Relaxed structures from a DFT study of gaseous GaH2(OiPr); name: dihydrido(isopropoxo)gallium

They can include metastable forms and fragments. An ion may have rearranged or come apart. Learned potentials proposed many of the starting structures.

The neutral form of GaH2(OiPr) (3 C, 1 Ga, 9 H and 1 O atoms, singlet), relaxed in ωB97X-D3(BJ):
14
pbc="F F F"
Ga -1.652 -1.542 -1.21
H -2.562 -1.758 0.044
H -1.812 -2.116 -2.646
C 0.022 1.642 0.089
C 0.073 0.127 0.265
C 1.442 -0.351 0.738
O -0.23 -0.494 -0.98
H 0.257 2.158 1.033
H -0.979 1.961 -0.241
H 0.752 1.956 -0.675
H -0.681 -0.162 1.026
H 2.21 -0.09 -0.008
H 1.713 0.113 1.699
H 1.447 -1.445 0.866

The cation of GaH2(OiPr) (3 C, 1 Ga, 9 H and 1 O atoms, charge +1, doublet), relaxed in ωB97X-D3(BJ):
14
pbc="F F F"
Ga 0.556 -1.919 -1.303
H 1.039 -3.137 -0.505
H 0.619 -1.1 -2.601
C -1.166 1.275 -0.148
C -0.474 0.066 0.603
C 1.013 0.258 0.827
O -0.778 -1.028 -0.172
H -1.027 2.148 0.506
H -2.236 1.079 -0.293
H -0.668 1.438 -1.114
H -1.065 -0.034 1.538
H 1.538 0.418 -0.133
H 1.207 1.146 1.445
H 1.443 -0.611 1.352

The anion of GaH2(OiPr) (3 C, 1 Ga, 9 H and 1 O atoms, charge -1, doublet), relaxed in ωB97X-D3(BJ):
14
pbc="F F F"
Ga -1.359 -1.944 -1.088
H -2.502 -1.727 0.054
H -1.909 -2.05 -2.604
C 0.06 1.694 0.088
C 0.032 0.165 0.205
C 1.372 -0.368 0.729
O -0.279 -0.387 -1.035
H 0.291 2.178 1.054
H -0.917 2.061 -0.266
H 0.824 1.997 -0.65
H -0.746 -0.094 0.961
H 2.179 -0.112 0.019
H 1.626 0.052 1.721
H 1.328 -1.465 0.81
